Relaxed structures from a DFT study of the hcp Ru(0001) / 7.1 N atoms per nm² / fcc Rh(111) junction

They can include metastable forms and reference structures, such as a clean host or a free molecule. Learned potentials proposed many of the starting structures, and made any amorphous part.

The stack (N4Rh45Ru45), relaxed in r2SCAN under constraints:
94
Lattice="8.0878 0 0 -4.0439 7.0043 0 0 0 34" pbc="T T F"
Ru 0 1.557 6.5
Ru 2.696 1.557 6.5
Ru 5.392 1.557 6.5
Ru -1.348 3.891 6.5
Ru 1.348 3.891 6.5
Ru 4.044 3.891 6.5
Ru -2.696 6.226 6.5
Ru 0 6.226 6.5
Ru 2.696 6.226 6.5
Ru 0 0 8.635
Ru 2.696 0 8.635
Ru 5.392 0 8.635
Ru -1.348 2.335 8.635
Ru 1.348 2.335 8.635
Ru 4.044 2.335 8.635
Ru -2.696 4.67 8.635
Ru 0 4.67 8.635
Ru 2.696 4.67 8.635
Ru 2.696 6.226 10.72
Ru 0.008 1.552 10.755
Ru 2.696 1.557 10.793
Ru 5.384 1.552 10.755
Ru -1.348 3.892 10.763
Ru 1.355 3.886 10.754
Ru 4.036 3.886 10.754
Ru -2.695 6.235 10.754
Ru -0.001 6.235 10.754
Ru 0.018 0.01 12.913
Ru 2.696 0.006 12.943
Ru 5.374 0.01 12.913
Ru 1.354 2.331 12.942
Ru 4.038 2.331 12.942
Ru 6.74 2.306 12.862
Ru 2.696 4.649 12.913
Ru 0.024 4.683 12.862
Ru 5.368 4.683 12.862
Ru -1.348 3.891 14.904
Ru 2.696 6.226 14.92
Ru 0.08 1.51 15.07
Ru 5.312 1.51 15.07
Ru 1.428 3.845 15.071
Ru 3.964 3.845 15.07
Ru -2.696 6.318 15.07
Ru 0 6.318 15.07
Ru 2.696 1.555 15.24
N 6.74 2.304 16.068
N 0.026 4.685 16.069
N 5.366 4.685 16.069
N 2.695 6.223 16.835
Rh 2.696 0.022 17.5
Rh 1.369 2.321 17.499
Rh 4.023 2.321 17.499
Rh 0.096 0.056 17.73
Rh 5.295 0.056 17.73
Rh 2.695 4.554 17.728
Rh -1.348 2.35 17.956
Rh -2.686 4.663 17.956
Rh -0.011 4.663 17.957
Rh 2.695 1.556 19.9
Rh 0.027 1.554 20.008
Rh 5.364 1.554 20.008
Rh 1.361 3.868 20.008
Rh 4.029 3.868 20.008
Rh -2.684 6.249 20.008
Rh -0.013 6.249 20.008
Rh 2.695 6.226 19.979
Rh -1.348 3.891 20.094
Rh 1.358 0.782 22.197
Rh 4.033 0.782 22.197
Rh 6.739 0.773 22.186
Rh 0.013 3.102 22.208
Rh 2.695 3.098 22.197
Rh 5.378 3.102 22.208
Rh 1.349 5.447 22.186
Rh 4.041 5.447 22.186
Rh -1.349 5.462 22.209
Rh -0.001 0.001 24.361
Rh 2.695 0.001 24.361
Rh 5.391 0.001 24.361
Rh -1.349 2.336 24.361
Rh 1.347 2.336 24.361
Rh 4.043 2.336 24.361
Rh -2.697 4.67 24.361
Rh -0.001 4.67 24.361
Rh 2.695 4.67 24.361
Rh -0.001 1.557 26.552
Rh 2.695 1.557 26.552
Rh 5.391 1.557 26.552
Rh -1.349 3.892 26.552
Rh 1.347 3.892 26.552
Rh 4.043 3.892 26.552
Rh -2.697 6.227 26.552
Rh -0.001 6.227 26.552
Rh 2.695 6.227 26.552

The stack (N4Rh45Ru45), relaxed in r2SCAN under constraints:
94
Lattice="8.0878 0 0 -4.0439 7.0043 0 0 0 34" pbc="T T F"
Ru 0 1.557 6.5
Ru 2.696 1.557 6.5
Ru 5.392 1.557 6.5
Ru -1.348 3.891 6.5
Ru 1.348 3.891 6.5
Ru 4.044 3.891 6.5
Ru -2.696 6.226 6.5
Ru 0 6.226 6.5
Ru 2.696 6.226 6.5
Ru 0 0 8.635
Ru 2.696 0 8.635
Ru 5.392 0 8.635
Ru -1.348 2.335 8.635
Ru 1.348 2.335 8.635
Ru 4.044 2.335 8.635
Ru -2.696 4.67 8.635
Ru 0 4.67 8.635
Ru 2.696 4.67 8.635
Ru 0 6.226 10.72
Ru 0 1.557 10.794
Ru 2.688 1.553 10.754
Ru 5.4 1.553 10.754
Ru -1.341 3.886 10.754
Ru 1.341 3.886 10.754
Ru 4.044 3.892 10.76
Ru -2.697 6.235 10.754
Ru 2.697 6.235 10.754
Ru 0 0.006 12.944
Ru 2.678 0.01 12.91
Ru 5.41 0.01 12.91
Ru -1.343 2.331 12.943
Ru 1.343 2.331 12.943
Ru 4.044 2.31 12.863
Ru 0 4.648 12.909
Ru -2.676 4.681 12.863
Ru 2.676 4.681 12.863
Ru 4.044 3.89 14.916
Ru 0 6.226 14.91
Ru 2.618 1.509 15.071
Ru 5.47 1.509 15.071
Ru -1.269 3.848 15.072
Ru 1.269 3.848 15.072
Ru -2.694 6.315 15.072
Ru 2.694 6.315 15.072
Ru 0 1.555 15.235
N 4.044 2.3 16.08
N -2.669 4.685 16.081
N 2.669 4.685 16.081
N 0 6.226 16.824
Rh 0 0.023 17.474
Rh -1.328 2.324 17.472
Rh 1.328 2.324 17.472
Rh 2.599 0.057 17.717
Rh 5.488 0.057 17.717
Rh 0 4.558 17.716
Rh 4.044 2.348 17.967
Rh 2.705 4.665 17.968
Rh 5.382 4.665 17.968
Rh 0 1.56 19.879
Rh 2.653 1.55 20.013
Rh 5.434 1.55 20.013
Rh -1.32 3.862 20.012
Rh 1.319 3.862 20.012
Rh 0 6.229 19.976
Rh -2.71 6.27 20.011
Rh 2.71 6.27 20.011
Rh 4.044 3.893 20.108
Rh 0 0.003 22.194
Rh 2.7 0.001 22.203
Rh 5.387 0.001 22.203
Rh -1.348 2.338 22.193
Rh 1.347 2.338 22.193
Rh 4.044 2.327 22.218
Rh -2.686 4.678 22.219
Rh 0 4.678 22.202
Rh 2.685 4.678 22.219
Rh 1.348 0.778 24.363
Rh 4.044 0.778 24.363
Rh 6.74 0.778 24.363
Rh 0 3.113 24.363
Rh 2.696 3.113 24.363
Rh 5.392 3.113 24.363
Rh -1.348 5.447 24.363
Rh 1.348 5.447 24.363
Rh 4.044 5.447 24.363
Rh 0 1.556 26.553
Rh 2.696 1.556 26.553
Rh 5.392 1.556 26.553
Rh -1.348 3.891 26.553
Rh 1.348 3.891 26.553
Rh 4.044 3.891 26.553
Rh -2.696 6.226 26.553
Rh 0 6.226 26.553
Rh 2.696 6.226 26.553

The stack (N4Rh45Ru45), relaxed in r2SCAN under constraints:
94
Lattice="8.0878 0 0 -4.0439 7.0043 0 0 0 34" pbc="T T F"
Ru 0 1.557 6.5
Ru 2.696 1.557 6.5
Ru 5.392 1.557 6.5
Ru -1.348 3.891 6.5
Ru 1.348 3.891 6.5
Ru 4.044 3.891 6.5
Ru -2.696 6.226 6.5
Ru 0 6.226 6.5
Ru 2.696 6.226 6.5
Ru 0 0 8.635
Ru 2.696 0 8.635
Ru 5.392 0 8.635
Ru -1.348 2.335 8.635
Ru 1.348 2.335 8.635
Ru 4.044 2.335 8.635
Ru -2.696 4.67 8.635
Ru 0 4.67 8.635
Ru 2.696 4.67 8.635
Ru 2.696 6.226 10.72
Ru 0.008 1.552 10.754
Ru 2.696 1.557 10.792
Ru 5.384 1.552 10.754
Ru -1.348 3.892 10.764
Ru 1.355 3.886 10.754
Ru 4.037 3.886 10.754
Ru -2.695 6.235 10.753
Ru -0.001 6.235 10.753
Ru 0.022 0.013 12.912
Ru 2.696 0.005 12.942
Ru 5.37 0.013 12.912
Ru 1.353 2.331 12.941
Ru 4.039 2.331 12.941
Ru 6.74 2.304 12.859
Ru 2.696 4.644 12.912
Ru 0.026 4.684 12.859
Ru 5.366 4.684 12.859
Ru -1.348 3.891 14.898
Ru 2.696 6.226 14.909
Ru 0.083 1.509 15.074
Ru 5.309 1.509 15.074
Ru 1.429 3.843 15.074
Ru 3.962 3.843 15.074
Ru -2.695 6.319 15.073
Ru -0.001 6.319 15.073
Ru 2.696 1.555 15.287
N 6.74 2.307 16.065
N 0.023 4.682 16.066
N 5.369 4.682 16.066
N 2.695 6.223 16.813
Rh 2.696 0.022 17.536
Rh 1.366 2.321 17.535
Rh 4.025 2.321 17.535
Rh 0.107 0.062 17.672
Rh 5.284 0.062 17.672
Rh 2.696 4.54 17.671
Rh -1.348 2.346 17.948
Rh -2.687 4.663 17.949
Rh -0.01 4.663 17.949
Rh 1.358 0.785 19.92
Rh 4.033 0.785 19.92
Rh 2.695 3.103 19.923
Rh 6.739 0.753 20.012
Rh 0.026 3.098 20.016
Rh 5.365 3.098 20.016
Rh -1.348 5.48 20.015
Rh 1.368 5.461 20.012
Rh 4.022 5.461 20.012
Rh 0.008 1.55 22.18
Rh 5.383 1.55 22.18
Rh 2.695 1.559 22.171
Rh -1.348 3.893 22.195
Rh 1.359 3.889 22.18
Rh 4.032 3.889 22.18
Rh -2.699 6.241 22.18
Rh 0.002 6.241 22.18
Rh 2.695 6.228 22.205
Rh 1.348 2.333 24.347
Rh 4.044 2.333 24.347
Rh 6.739 2.333 24.347
Rh 0 4.668 24.347
Rh 2.696 4.668 24.347
Rh 5.391 4.668 24.347
Rh -1.348 7.003 24.347
Rh 1.348 7.003 24.347
Rh 4.044 7.003 24.347
Rh 1.348 0.777 26.537
Rh 4.044 0.777 26.537
Rh 6.739 0.777 26.537
Rh 0 3.112 26.537
Rh 2.696 3.112 26.537
Rh 5.391 3.112 26.537
Rh -1.348 5.446 26.537
Rh 1.348 5.446 26.537
Rh 4.044 5.446 26.537

The stack (N4Rh45Ru45), relaxed in r2SCAN under constraints:
94
Lattice="8.0878 0 0 -4.0439 7.0043 0 0 0 34" pbc="T T F"
Ru 0 1.557 6.5
Ru 2.696 1.557 6.5
Ru 5.392 1.557 6.5
Ru -1.348 3.891 6.5
Ru 1.348 3.891 6.5
Ru 4.044 3.891 6.5
Ru -2.696 6.226 6.5
Ru 0 6.226 6.5
Ru 2.696 6.226 6.5
Ru 0 0 8.635
Ru 2.696 0 8.635
Ru 5.392 0 8.635
Ru -1.348 2.335 8.635
Ru 1.348 2.335 8.635
Ru 4.044 2.335 8.635
Ru -2.696 4.67 8.635
Ru 0 4.67 8.635
Ru 2.696 4.67 8.635
Ru 2.696 6.226 10.72
Ru 0.008 1.552 10.754
Ru 2.696 1.557 10.792
Ru 5.384 1.552 10.754
Ru -1.348 3.892 10.761
Ru 1.355 3.886 10.754
Ru 4.037 3.886 10.754
Ru -2.695 6.235 10.753
Ru -0.001 6.235 10.753
Ru 0.023 0.013 12.91
Ru 2.696 0.005 12.942
Ru 5.369 0.013 12.91
Ru 1.353 2.332 12.942
Ru 4.039 2.332 12.942
Ru 6.74 2.309 12.859
Ru 2.696 4.644 12.91
Ru 0.022 4.682 12.859
Ru 5.37 4.682 12.859
Ru -1.348 3.891 14.908
Ru 2.696 6.226 14.901
Ru 0.08 1.51 15.076
Ru 5.312 1.51 15.076
Ru 1.428 3.845 15.077
Ru 3.964 3.845 15.077
Ru -2.696 6.317 15.076
Ru 0.001 6.317 15.076
Ru 2.696 1.556 15.269
N 6.74 2.307 16.075
N 0.023 4.682 16.078
N 5.369 4.682 16.078
N 2.696 6.224 16.802
Rh 2.696 0.021 17.505
Rh 1.368 2.321 17.506
Rh 4.025 2.321 17.506
Rh 0.112 0.063 17.655
Rh 5.281 0.063 17.654
Rh 2.696 4.539 17.656
Rh -1.348 2.344 17.956
Rh -2.686 4.66 17.958
Rh -0.009 4.66 17.958
Rh 1.363 0.783 19.904
Rh 4.03 0.783 19.904
Rh 2.697 3.094 19.909
Rh 6.74 0.738 20.003
Rh 0.038 3.087 20.028
Rh 5.355 3.087 20.028
Rh -1.347 5.489 20.028
Rh 1.381 5.462 20.006
Rh 4.012 5.462 20.006
Rh 0.011 0.001 22.176
Rh 2.697 0.006 22.184
Rh 5.382 0.001 22.176
Rh 1.357 2.324 22.185
Rh 4.036 2.324 22.185
Rh 6.74 2.329 22.198
Rh 0.001 4.665 22.196
Rh 2.697 4.653 22.177
Rh 5.392 4.665 22.196
Rh 0.001 1.555 24.343
Rh 2.696 1.555 24.343
Rh 5.392 1.555 24.343
Rh -1.347 3.89 24.343
Rh 1.349 3.89 24.343
Rh 4.044 3.89 24.343
Rh -2.695 6.225 24.343
Rh 0.001 6.225 24.343
Rh 2.696 6.225 24.343
Rh 1.349 0.777 26.533
Rh 4.044 0.777 26.533
Rh 6.74 0.777 26.533
Rh 0.001 3.112 26.533
Rh 2.696 3.112 26.533
Rh 5.392 3.112 26.533
Rh -1.347 5.446 26.533
Rh 1.349 5.446 26.533
Rh 4.044 5.446 26.533

The stack (N4Rh45Ru45), relaxed in r2SCAN under constraints:
94
Lattice="8.0878 0 0 -4.0439 7.0043 0 0 0 34" pbc="T T F"
Ru 0 1.557 6.5
Ru 2.696 1.557 6.5
Ru 5.392 1.557 6.5
Ru -1.348 3.891 6.5
Ru 1.348 3.891 6.5
Ru 4.044 3.891 6.5
Ru -2.696 6.226 6.5
Ru 0 6.226 6.5
Ru 2.696 6.226 6.5
Ru 0 0 8.635
Ru 2.696 0 8.635
Ru 5.392 0 8.635
Ru -1.348 2.335 8.635
Ru 1.348 2.335 8.635
Ru 4.044 2.335 8.635
Ru -2.696 4.67 8.635
Ru 0 4.67 8.635
Ru 2.696 4.67 8.635
Ru 0 1.56 10.728
Ru 2.695 1.564 10.744
Ru 5.393 1.564 10.744
Ru -1.354 3.883 10.756
Ru 1.354 3.883 10.756
Ru 4.044 3.885 10.767
Ru -2.7 6.222 10.751
Ru 0 6.224 10.764
Ru 2.7 6.222 10.751
Ru 0 0.001 12.889
Ru 2.666 0.02 12.861
Ru 5.422 0.02 12.861
Ru 4.044 2.339 12.932
Ru 0 4.632 12.852
Ru 2.705 4.646 12.916
Ru 5.383 4.646 12.916
Ru 1.351 2.337 12.953
Ru 6.737 2.337 12.953
Ru 0 6.25 14.897
Ru -2.697 6.185 15.03
Ru 2.697 6.185 15.03
Ru 0 1.672 15.084
Ru 2.701 1.664 15.096
Ru 5.386 1.664 15.096
Ru -1.435 3.86 15.09
Ru 1.435 3.86 15.09
Ru 4.044 3.875 15.27
N 2.709 0.039 16.098
N 5.379 0.039 16.098
N 0 0.073 16.093
N 0 4.678 16.068
Rh 4.044 2.403 17.545
Rh 2.712 4.689 17.503
Rh 5.376 4.689 17.503
Rh -1.353 2.381 17.561
Rh 1.353 2.381 17.561
Rh 0 0.046 17.969
Rh 2.695 0.039 17.979
Rh 5.393 0.039 17.979
Rh 0 4.679 17.952
Rh 2.696 3.135 19.871
Rh 5.392 3.135 19.871
Rh 4.044 0.832 20.05
Rh 0 3.091 19.988
Rh 4.044 5.436 19.96
Rh -1.369 5.452 20.022
Rh 1.369 5.452 20.022
Rh 1.343 0.826 20.061
Rh 6.745 0.826 20.061
Rh 0 1.577 22.232
Rh 2.701 1.588 22.206
Rh 5.387 1.588 22.206
Rh -1.352 3.895 22.182
Rh 1.352 3.895 22.182
Rh 4.044 3.894 22.162
Rh -2.702 6.234 22.201
Rh 0 6.236 22.209
Rh 2.702 6.234 22.201
Rh 0 0.013 24.361
Rh 2.696 0.013 24.361
Rh 5.392 0.013 24.361
Rh -1.348 2.347 24.361
Rh 1.348 2.347 24.361
Rh 4.044 2.347 24.361
Rh -2.696 4.682 24.361
Rh 0 4.682 24.361
Rh 2.696 4.682 24.361
Rh 1.348 0.791 26.551
Rh 4.044 0.791 26.551
Rh 6.74 0.791 26.551
Rh 0 3.126 26.551
Rh 2.696 3.126 26.551
Rh 5.392 3.126 26.551
Rh -1.348 5.46 26.551
Rh 1.348 5.46 26.551
Rh 4.044 5.46 26.551

The stack (N4Rh45Ru45), relaxed in r2SCAN under constraints:
94
Lattice="8.0878 0 0 -4.0439 7.0043 0 0 0 34" pbc="T T F"
Ru 0 1.557 6.5
Ru 2.696 1.557 6.5
Ru 5.392 1.557 6.5
Ru -1.348 3.891 6.5
Ru 1.348 3.891 6.5
Ru 4.044 3.891 6.5
Ru -2.696 6.226 6.5
Ru 0 6.226 6.5
Ru 2.696 6.226 6.5
Ru 0 0 8.635
Ru 2.696 0 8.635
Ru 5.392 0 8.635
Ru -1.348 2.335 8.635
Ru 1.348 2.335 8.635
Ru 4.044 2.335 8.635
Ru -2.696 4.67 8.635
Ru 0 4.67 8.635
Ru 2.696 4.67 8.635
Ru 5.389 1.555 10.728
Ru 4.038 3.886 10.744
Ru 2.689 6.223 10.744
Ru 0.003 1.563 10.754
Ru 2.7 1.566 10.755
Ru -1.342 3.89 10.754
Ru 1.352 3.894 10.764
Ru -2.694 6.228 10.766
Ru 0.009 6.225 10.756
Ru 2.73 0.019 12.852
Ru 8.053 0.015 12.863
Ru 6.736 2.333 12.892
Ru 1.366 2.355 12.916
Ru 5.388 4.631 12.863
Ru 0.025 4.674 12.916
Ru 2.693 4.667 12.933
Ru 4.042 2.335 12.957
Ru 1.348 7.001 12.957
Ru -2.717 6.214 14.895
Ru 0.036 1.577 15.026
Ru -1.312 3.912 15.026
Ru 5.289 1.497 15.09
Ru 2.68 1.643 15.087
Ru 3.945 3.842 15.099
Ru 0.067 6.168 15.088
Ru 2.604 6.165 15.099
Ru 1.362 3.899 15.234
N 6.68 2.3 16.09
N 5.353 4.659 16.096
N -1.357 7 16.071
N 4.016 6.976 16.097
Rh 1.31 2.332 17.483
Rh -0.02 4.638 17.482
Rh 3.991 2.313 17.579
Rh 2.629 4.632 17.553
Rh 1.301 6.97 17.579
Rh 6.697 2.313 17.97
Rh 5.345 4.643 17.979
Rh -1.374 6.99 17.957
Rh 3.997 6.98 17.979
Rh 1.28 3.851 19.898
Rh 5.301 1.501 19.962
Rh 2.628 1.56 19.99
Rh 3.949 3.839 19.977
Rh -0.031 6.162 19.99
Rh 2.606 6.165 19.975
Rh -0.033 1.54 20.057
Rh -1.379 3.871 20.057
Rh -2.737 6.201 20.097
Rh 3.981 0.74 22.193
Rh 6.67 0.738 22.189
Rh 1.295 0.751 22.225
Rh -0.052 3.08 22.215
Rh 2.627 3.083 22.199
Rh 5.323 3.069 22.189
Rh -1.397 5.413 22.226
Rh 1.289 5.4 22.198
Rh 3.966 5.401 22.201
Rh 1.287 2.301 24.366
Rh 3.983 2.301 24.366
Rh 6.679 2.301 24.366
Rh -0.061 4.636 24.366
Rh 2.635 4.636 24.366
Rh 5.331 4.636 24.366
Rh -1.409 6.971 24.366
Rh 1.287 6.971 24.366
Rh 3.983 6.971 24.366
Rh -0.061 1.523 26.557
Rh 2.635 1.523 26.557
Rh 5.331 1.523 26.557
Rh -1.409 3.858 26.557
Rh 1.287 3.858 26.557
Rh 3.983 3.858 26.557
Rh -2.757 6.193 26.557
Rh -0.061 6.193 26.557
Rh 2.635 6.193 26.557

The stack (N4Rh45Ru45), relaxed in r2SCAN under constraints:
94
Lattice="8.0878 0 0 -4.0439 7.0043 0 0 0 34" pbc="T T F"
Ru 0 1.557 6.5
Ru 2.696 1.557 6.5
Ru 5.392 1.557 6.5
Ru -1.348 3.891 6.5
Ru 1.348 3.891 6.5
Ru 4.044 3.891 6.5
Ru -2.696 6.226 6.5
Ru 0 6.226 6.5
Ru 2.696 6.226 6.5
Ru 0 0 8.635
Ru 2.696 0 8.635
Ru 5.392 0 8.635
Ru -1.348 2.335 8.635
Ru 1.348 2.335 8.635
Ru 4.044 2.335 8.635
Ru -2.696 4.67 8.635
Ru 0 4.67 8.635
Ru 2.696 4.67 8.635
Ru -0.002 1.563 10.74
Ru 5.391 1.556 10.72
Ru 2.69 6.224 10.74
Ru 2.701 1.569 10.76
Ru -1.345 3.88 10.755
Ru 1.355 3.887 10.773
Ru 4.036 3.881 10.76
Ru -2.698 6.228 10.751
Ru 0.011 6.229 10.754
Ru 2.723 0.015 12.856
Ru 5.405 0.016 12.938
Ru 8.062 0.014 12.854
Ru 1.348 2.331 12.947
Ru 6.732 2.314 12.938
Ru 5.393 4.637 12.856
Ru 0.004 4.667 12.877
Ru 2.699 4.67 12.947
Ru 4.057 2.327 12.958
Ru -2.705 6.231 14.913
Ru -1.373 3.827 15.045
Ru 0.042 6.279 15.044
Ru -0.017 1.627 15.076
Ru 2.697 1.637 15.093
Ru 1.422 3.848 15.092
Ru 3.974 3.85 15.093
Ru 2.626 6.204 15.076
Ru 5.39 1.557 15.166
N 2.662 0.02 16.119
N 8.073 0.008 16.09
N 0.01 4.663 16.103
N 5.357 4.689 16.119
Rh 5.378 0.021 17.464
Rh 4.024 2.348 17.487
Rh 6.718 2.34 17.462
Rh 1.346 2.359 17.518
Rh 2.674 4.662 17.517
Rh 8.028 0.038 17.97
Rh 2.699 0.052 17.995
Rh 5.351 4.644 17.995
Rh 0.01 4.667 17.983
Rh 5.366 1.572 19.843
Rh -0.033 1.639 19.986
Rh 2.658 1.624 20.014
Rh 1.361 3.886 20.02
Rh 3.971 3.894 20.015
Rh 2.611 6.215 19.985
Rh -1.384 3.881 20.067
Rh -2.73 6.248 20.098
Rh -0.008 6.267 20.067
Rh 2.663 0.029 22.234
Rh 5.364 0.038 22.2
Rh 8.042 0.031 22.217
Rh 6.697 2.347 22.201
Rh 1.307 2.353 22.213
Rh 4.018 2.355 22.2
Rh -0.033 4.693 22.23
Rh 2.663 4.703 22.212
Rh 5.354 4.689 22.233
Rh 1.314 0.799 24.373
Rh 4.01 0.799 24.373
Rh 6.706 0.799 24.373
Rh -0.034 3.133 24.373
Rh 2.662 3.133 24.373
Rh 5.358 3.133 24.373
Rh -1.382 5.468 24.373
Rh 1.314 5.468 24.373
Rh 4.01 5.468 24.373
Rh -0.034 1.577 26.563
Rh 2.662 1.577 26.563
Rh 5.358 1.577 26.563
Rh -1.382 3.912 26.563
Rh 1.314 3.912 26.563
Rh 4.01 3.912 26.563
Rh -2.73 6.246 26.563
Rh -0.034 6.246 26.563
Rh 2.662 6.246 26.563

The stack (N4Rh44Ru45), relaxed in r2SCAN under constraints:
93
Lattice="8.0878 0 0 -4.0439 7.0043 0 0 0 34" pbc="T T F"
Ru 0 1.557 6.5
Ru 2.696 1.557 6.5
Ru 5.392 1.557 6.5
Ru -1.348 3.891 6.5
Ru 1.348 3.891 6.5
Ru 4.044 3.891 6.5
Ru -2.696 6.226 6.5
Ru 0 6.226 6.5
Ru 2.696 6.226 6.5
Ru 0 0 8.635
Ru 2.696 0 8.635
Ru 5.392 0 8.635
Ru -1.348 2.335 8.635
Ru 1.348 2.335 8.635
Ru 4.044 2.335 8.635
Ru -2.696 4.67 8.635
Ru 0 4.67 8.635
Ru 2.696 4.67 8.635
Ru 5.393 1.555 10.746
Ru -2.694 6.229 10.745
Ru 2.696 6.229 10.737
Ru -0.002 1.557 10.752
Ru 2.699 1.558 10.769
Ru -1.348 3.888 10.763
Ru 1.354 3.892 10.772
Ru 4.04 3.891 10.759
Ru 0.002 6.23 10.758
Ru 2.701 0.005 12.932
Ru 1.352 2.335 12.927
Ru 4.051 2.336 12.911
Ru 6.736 2.333 12.927
Ru -2.691 4.675 12.886
Ru -0.002 4.67 12.867
Ru 2.7 4.673 12.946
Ru -4.035 7.001 12.874
Ru 1.346 7.002 12.926
Ru 5.364 1.531 15.032
Ru -0.013 1.617 15.005
Ru 3.988 3.837 15.045
Ru -1.347 3.857 15.03
Ru 1.416 3.854 15.035
Ru 2.632 6.229 15.019
Ru -2.656 6.259 15.015
Ru 0.01 6.321 15.04
Ru 2.738 1.586 15.077
N 8.036 0.054 16.198
N 5.349 4.611 16.209
N 0.064 4.67 16.191
Rh 4.051 0.785 17.332
Rh 1.385 0.806 17.387
Rh 2.668 3.114 17.37
Rh 6.643 0.795 17.457
Rh -0.043 3.118 17.47
Rh 5.383 3.073 17.464
Rh 4 5.394 17.524
Rh 1.337 5.463 17.468
N -1.339 6.971 18.598
Rh -0.046 1.533 19.712
Rh 5.409 1.522 19.709
Rh 2.688 1.559 19.72
Rh -1.362 3.805 19.698
Rh 1.332 3.829 19.679
Rh 4.036 3.834 19.701
Rh -2.742 6.124 19.719
Rh 0.045 6.123 19.704
Rh 2.684 6.187 19.722
Rh 1.328 2.279 21.901
Rh 4.033 2.281 21.918
Rh 6.725 2.279 21.922
Rh -0.016 4.619 21.901
Rh 2.683 4.622 21.894
Rh 5.381 4.618 21.906
Rh -1.358 6.952 21.941
Rh 1.334 6.955 21.923
Rh 4.036 6.955 21.927
Rh 1.335 0.728 24.075
Rh 4.03 0.728 24.075
Rh 6.726 0.728 24.075
Rh -0.013 3.063 24.075
Rh 2.683 3.063 24.075
Rh 5.378 3.063 24.075
Rh -1.361 5.398 24.075
Rh 1.335 5.398 24.075
Rh 4.03 5.398 24.075
Rh -0.013 1.507 26.266
Rh 2.682 1.507 26.266
Rh 5.378 1.507 26.266
Rh -1.361 3.841 26.266
Rh 1.335 3.841 26.266
Rh 4.03 3.841 26.266
Rh -2.709 6.176 26.266
Rh -0.013 6.176 26.266
Rh 2.682 6.176 26.266

The stack (N4Rh45Ru45), relaxed in r2SCAN under constraints:
94
Lattice="8.0878 0 0 -4.0439 7.0043 0 0 0 34" pbc="T T F"
Ru 0 1.557 6.5
Ru 2.696 1.557 6.5
Ru 5.392 1.557 6.5
Ru -1.348 3.891 6.5
Ru 1.348 3.891 6.5
Ru 4.044 3.891 6.5
Ru -2.696 6.226 6.5
Ru 0 6.226 6.5
Ru 2.696 6.226 6.5
Ru 0 0 8.635
Ru 2.696 0 8.635
Ru 5.392 0 8.635
Ru -1.348 2.335 8.635
Ru 1.348 2.335 8.635
Ru 4.044 2.335 8.635
Ru -2.696 4.67 8.635
Ru 0 4.67 8.635
Ru 2.696 4.67 8.635
Ru 2.689 1.554 10.739
Ru 5.391 1.558 10.749
Ru 1.347 3.891 10.721
Ru 4.042 3.898 10.739
Ru 0.011 1.56 10.753
Ru -1.343 3.904 10.759
Ru -2.689 6.222 10.771
Ru -0.009 6.215 10.76
Ru 2.698 6.215 10.754
Ru 4.017 2.35 12.848
Ru 2.699 0.002 12.948
Ru -1.32 2.35 12.854
Ru 1.362 2.351 12.935
Ru 2.687 4.649 12.935
Ru 5.391 4.666 12.948
Ru -4.042 7.002 12.878
Ru 1.349 6.972 12.855
Ru 0.014 4.662 12.957
Ru 5.38 1.564 14.908
Ru 0.043 1.614 15.046
Ru 2.668 6.159 15.047
Ru 2.628 1.537 15.079
Ru -1.348 3.972 15.096
Ru 4.027 3.959 15.079
Ru -2.622 6.183 15.091
Ru -0.07 6.185 15.097
Ru 1.35 3.889 15.182
N 5.357 0.024 16.115
N 4.03 2.343 16.093
N 6.701 2.354 16.115
N -4.037 7.001 16.093
Rh 1.337 2.35 17.47
Rh -2.696 4.696 17.509
Rh -0.015 4.677 17.482
Rh 2.675 4.668 17.47
Rh -1.373 6.988 17.511
Rh -1.357 2.367 17.987
Rh 4.007 2.353 17.972
Rh -4.037 6.998 17.963
Rh 1.313 6.99 17.988
Rh -1.359 5.451 19.811
Rh 1.392 0.806 19.97
Rh 0.041 3.133 19.995
Rh 2.641 3.141 20.003
Rh 1.348 5.396 19.995
Rh 4.04 5.39 19.97
Rh 4.008 0.756 20.052
Rh 6.738 0.777 20.086
Rh 5.389 3.15 20.052
Rh -1.349 2.338 22.217
Rh 1.342 2.323 22.195
Rh 4.038 2.333 22.212
Rh -2.693 4.679 22.19
Rh -0.015 4.672 22.185
Rh 2.698 4.673 22.195
Rh -4.039 6.996 22.207
Rh -1.361 6.988 22.191
Rh 1.341 6.995 22.218
Rh -0.005 1.558 24.358
Rh 2.691 1.558 24.358
Rh 5.387 1.558 24.358
Rh -1.353 3.892 24.358
Rh 1.343 3.892 24.358
Rh 4.039 3.892 24.358
Rh -2.701 6.227 24.358
Rh -0.005 6.227 24.358
Rh 2.691 6.227 24.358
Rh 1.343 0.779 26.549
Rh 4.039 0.779 26.549
Rh 6.735 0.779 26.549
Rh -0.005 3.114 26.549
Rh 2.691 3.114 26.549
Rh 5.387 3.114 26.549
Rh -1.353 5.449 26.549
Rh 1.343 5.449 26.549
Rh 4.039 5.449 26.549
